Relaxed structures from a DFT study of N2 adsorbed on Co(0001)

They can include metastable forms and reference structures, such as a clean host or a free molecule. Learned potentials proposed many of the starting structures, and made any amorphous part.

A slab (Co64N2, net moment 103.4 μB), relaxed in rev-vdW-DF2 with the first 32 atoms held:
66
Lattice="9.913 0 0 -4.9565 8.5849 0 0 0 22.5" pbc="T T F"
Co 0 1.431 6
Co 2.478 1.431 6
Co 4.957 1.431 6
Co 7.435 1.431 6
Co -1.239 3.577 6
Co 1.239 3.577 6
Co 3.717 3.577 6
Co 6.196 3.577 6
Co -2.478 5.723 6
Co 0 5.723 6
Co 2.478 5.723 6
Co 4.957 5.723 6
Co -3.717 7.87 6
Co -1.239 7.87 6
Co 1.239 7.87 6
Co 3.717 7.87 6
Co 1.239 0.715 8.001
Co 3.717 0.715 8.001
Co 6.196 0.715 8.001
Co 8.674 0.715 8.001
Co 0 2.862 8.001
Co 2.478 2.862 8.001
Co 4.957 2.862 8.001
Co 7.435 2.862 8.001
Co -1.239 5.008 8.001
Co 1.239 5.008 8.001
Co 3.717 5.008 8.001
Co 6.196 5.008 8.001
Co -2.478 7.154 8.001
Co 0 7.154 8.001
Co 2.478 7.154 8.001
Co 4.957 7.154 8.001
Co 0.009 1.427 10.027
Co 2.485 1.427 10.026
Co -1.225 3.578 10.023
Co 1.247 3.577 10.027
Co 3.718 3.579 10.024
Co 6.203 3.569 10.047
Co 0.01 5.729 10.031
Co 2.483 5.728 10.033
Co -3.71 7.861 10.036
Co -1.236 7.858 10.031
Co 3.728 7.858 10.032
Co 4.966 1.423 10.057
Co 7.44 1.423 10.059
Co -2.484 5.706 10.056
Co 4.975 5.707 10.056
Co 1.247 7.889 10.061
Co 1.244 0.706 11.97
Co 3.683 0.684 11.963
Co 8.719 0.684 11.965
Co 0.018 2.854 11.961
Co 2.472 2.856 11.961
Co 4.855 2.85 12.002
Co 7.549 2.853 12.003
Co -1.197 5.03 11.963
Co 1.245 5.01 11.971
Co 3.686 5.03 11.965
Co -2.479 7.136 11.973
Co 4.969 7.138 11.975
Co 0.005 7.168 11.976
Co 2.484 7.167 11.978
Co 6.203 0.731 12.088
Co 6.199 4.984 12.073
N 6.198 2.253 13.424
N 6.202 3.49 13.375

A slab (Co64N2, net moment 103.5 μB), relaxed in rev-vdW-DF2 with the first 32 atoms held:
66
Lattice="9.913 0 0 -4.9565 8.5849 0 0 0 22.5" pbc="T T F"
Co 0 1.431 6
Co 2.478 1.431 6
Co 4.957 1.431 6
Co 7.435 1.431 6
Co -1.239 3.577 6
Co 1.239 3.577 6
Co 3.717 3.577 6
Co 6.196 3.577 6
Co -2.478 5.723 6
Co 0 5.723 6
Co 2.478 5.723 6
Co 4.957 5.723 6
Co -3.717 7.87 6
Co -1.239 7.87 6
Co 1.239 7.87 6
Co 3.717 7.87 6
Co 1.239 0.715 8.001
Co 3.717 0.715 8.001
Co 6.196 0.715 8.001
Co 8.674 0.715 8.001
Co 0 2.862 8.001
Co 2.478 2.862 8.001
Co 4.957 2.862 8.001
Co 7.435 2.862 8.001
Co -1.239 5.008 8.001
Co 1.239 5.008 8.001
Co 3.717 5.008 8.001
Co 6.196 5.008 8.001
Co -2.478 7.154 8.001
Co 0 7.154 8.001
Co 2.478 7.154 8.001
Co 4.957 7.154 8.001
Co 0.004 1.426 10.037
Co 2.484 1.426 10.037
Co 4.962 1.426 10.037
Co 7.442 1.427 10.037
Co 1.247 3.57 10.032
Co 3.723 3.572 10.037
Co 6.199 3.571 10.033
Co 2.483 5.72 10.037
Co 4.964 5.72 10.038
Co -3.713 7.861 10.038
Co -1.234 7.866 10.033
Co 1.244 7.863 10.037
Co 3.722 7.864 10.041
Co -1.233 3.59 10.056
Co -2.457 5.709 10.057
Co -0.01 5.708 10.056
Co 1.244 0.713 11.979
Co 3.721 0.715 11.977
Co 6.199 0.712 11.979
Co 8.678 0.71 11.98
Co 0.015 2.842 11.966
Co 7.429 2.843 11.967
Co 2.485 2.856 11.977
Co 4.958 2.857 11.977
Co 1.263 5.003 11.967
Co 3.721 5.003 11.979
Co 6.18 5.004 11.968
Co -2.484 7.167 11.968
Co 0.012 7.166 11.967
Co 2.484 7.152 11.981
Co 4.958 7.152 11.982
Co -1.236 5.004 12.138
N -1.229 4.99 13.951
N -1.226 4.981 15.071

A slab (Co64N2, net moment 103.5 μB), relaxed in rev-vdW-DF2 with the first 32 atoms held:
66
Lattice="9.913 0 0 -4.9565 8.5849 0 0 0 22.5" pbc="T T F"
Co 0 1.431 6
Co 2.478 1.431 6
Co 4.957 1.431 6
Co 7.435 1.431 6
Co -1.239 3.577 6
Co 1.239 3.577 6
Co 3.717 3.577 6
Co 6.196 3.577 6
Co -2.478 5.723 6
Co 0 5.723 6
Co 2.478 5.723 6
Co 4.957 5.723 6
Co -3.717 7.87 6
Co -1.239 7.87 6
Co 1.239 7.87 6
Co 3.717 7.87 6
Co 1.239 0.715 8.001
Co 3.717 0.715 8.001
Co 6.196 0.715 8.001
Co 8.674 0.715 8.001
Co 0 2.862 8.001
Co 2.478 2.862 8.001
Co 4.957 2.862 8.001
Co 7.435 2.862 8.001
Co -1.239 5.008 8.001
Co 1.239 5.008 8.001
Co 3.717 5.008 8.001
Co 6.196 5.008 8.001
Co -2.478 7.154 8.001
Co 0 7.154 8.001
Co 2.478 7.154 8.001
Co 4.957 7.154 8.001
Co 0.008 1.428 10.035
Co 2.486 1.425 10.04
Co 4.965 1.427 10.044
Co 7.442 1.423 10.041
Co -1.23 3.572 10.04
Co 1.248 3.572 10.04
Co 3.727 3.574 10.04
Co 6.202 3.573 10.039
Co -2.467 5.717 10.034
Co 0.009 5.718 10.04
Co 2.485 5.718 10.036
Co -1.232 7.866 10.039
Co 1.25 7.867 10.041
Co 4.965 5.737 10.059
Co -3.725 7.855 10.058
Co 3.741 7.856 10.06
Co 1.253 0.729 11.97
Co 3.724 0.714 11.985
Co 6.199 0.714 11.987
Co 8.67 0.73 11.972
Co 0.006 2.861 11.98
Co 2.483 2.86 11.983
Co 4.962 2.857 11.985
Co 7.441 2.86 11.983
Co -1.231 5.003 11.981
Co 1.242 5.004 11.98
Co 3.713 4.99 11.972
Co 6.212 4.989 11.971
Co -2.453 7.15 11.97
Co 0.005 7.15 11.983
Co 2.465 7.151 11.972
Co 4.962 7.153 12.142
N 4.974 7.16 13.956
N 4.982 7.168 15.076

A slab (Co64N2, net moment 103.9 μB), relaxed in rev-vdW-DF2 with the first 32 atoms held:
66
Lattice="9.913 0 0 -4.9565 8.5849 0 0 0 22.5" pbc="T T F"
Co 0 1.431 6
Co 2.478 1.431 6
Co 4.957 1.431 6
Co 7.435 1.431 6
Co -1.239 3.577 6
Co 1.239 3.577 6
Co 3.717 3.577 6
Co 6.196 3.577 6
Co -2.478 5.723 6
Co 0 5.723 6
Co 2.478 5.723 6
Co 4.957 5.723 6
Co -3.717 7.87 6
Co -1.239 7.87 6
Co 1.239 7.87 6
Co 3.717 7.87 6
Co 1.239 0.715 8.001
Co 3.717 0.715 8.001
Co 6.196 0.715 8.001
Co 8.674 0.715 8.001
Co 0 2.862 8.001
Co 2.478 2.862 8.001
Co 4.957 2.862 8.001
Co 7.435 2.862 8.001
Co -1.239 5.008 8.001
Co 1.239 5.008 8.001
Co 3.717 5.008 8.001
Co 6.196 5.008 8.001
Co -2.478 7.154 8.001
Co 0 7.154 8.001
Co 2.478 7.154 8.001
Co 4.957 7.154 8.001
Co 0.01 1.425 10.041
Co 2.489 1.425 10.041
Co 4.967 1.424 10.041
Co 7.445 1.425 10.041
Co -1.229 3.571 10.041
Co 1.249 3.571 10.041
Co 3.728 3.572 10.041
Co 6.206 3.571 10.04
Co -2.468 5.718 10.041
Co 0.01 5.718 10.041
Co 2.489 5.717 10.042
Co 4.967 5.717 10.042
Co -3.707 7.864 10.041
Co -1.229 7.864 10.042
Co 1.249 7.864 10.041
Co 3.728 7.864 10.041
Co 1.247 0.711 11.983
Co 3.725 0.711 11.983
Co 6.203 0.711 11.983
Co 8.681 0.711 11.983
Co 0.007 2.857 11.983
Co 2.485 2.857 11.981
Co 4.964 2.857 11.981
Co 7.442 2.857 11.983
Co -1.232 5.003 11.984
Co 1.246 5.003 11.983
Co 3.725 5.003 11.985
Co 6.204 5.003 11.982
Co -2.471 7.15 11.983
Co 0.007 7.15 11.984
Co 2.485 7.151 11.983
Co 4.964 7.151 11.983
N 3.849 4.33 15.54
N 3.946 3.365 16.059

A slab (Co64N2, net moment 103.4 μB), relaxed in rev-vdW-DF2 with the first 32 atoms held:
66
Lattice="9.913 0 0 -4.9565 8.5849 0 0 0 22.5" pbc="T T F"
Co 0 1.431 6
Co 2.478 1.431 6
Co 4.957 1.431 6
Co 7.435 1.431 6
Co -1.239 3.577 6
Co 1.239 3.577 6
Co 3.717 3.577 6
Co 6.196 3.577 6
Co -2.478 5.723 6
Co 0 5.723 6
Co 2.478 5.723 6
Co 4.957 5.723 6
Co -3.717 7.87 6
Co -1.239 7.87 6
Co 1.239 7.87 6
Co 3.717 7.87 6
Co 1.239 0.715 8.001
Co 3.717 0.715 8.001
Co 6.196 0.715 8.001
Co 8.674 0.715 8.001
Co 0 2.862 8.001
Co 2.478 2.862 8.001
Co 4.957 2.862 8.001
Co 7.435 2.862 8.001
Co -1.239 5.008 8.001
Co 1.239 5.008 8.001
Co 3.717 5.008 8.001
Co 6.196 5.008 8.001
Co -2.478 7.154 8.001
Co 0 7.154 8.001
Co 2.478 7.154 8.001
Co 4.957 7.154 8.001
Co 0.015 1.432 10.024
Co 2.487 1.431 10.027
Co 4.958 1.433 10.025
Co 7.443 1.423 10.048
Co 1.25 3.583 10.032
Co 3.723 3.581 10.033
Co -2.47 5.716 10.036
Co 0.005 5.712 10.031
Co 4.968 5.713 10.032
Co -3.708 7.866 10.027
Co -1.232 7.865 10.027
Co -1.244 3.56 10.057
Co 6.215 3.561 10.057
Co 2.487 5.743 10.061
Co 1.249 7.863 10.057
Co 3.724 7.863 10.06
Co 1.257 0.708 11.962
Co 3.713 0.71 11.962
Co 6.094 0.704 12.004
Co 8.788 0.708 12.005
Co 0.044 2.884 11.964
Co 2.485 2.863 11.972
Co 4.926 2.885 11.965
Co -1.239 4.992 11.973
Co 1.245 5.022 11.976
Co 3.724 5.021 11.978
Co 6.209 4.994 11.974
Co -2.472 7.145 11.97
Co -0.033 7.123 11.964
Co 5.002 7.123 11.966
Co 7.44 2.841 12.073
Co 2.486 7.17 12.088
N 7.435 0.114 13.426
N 7.443 1.351 13.37
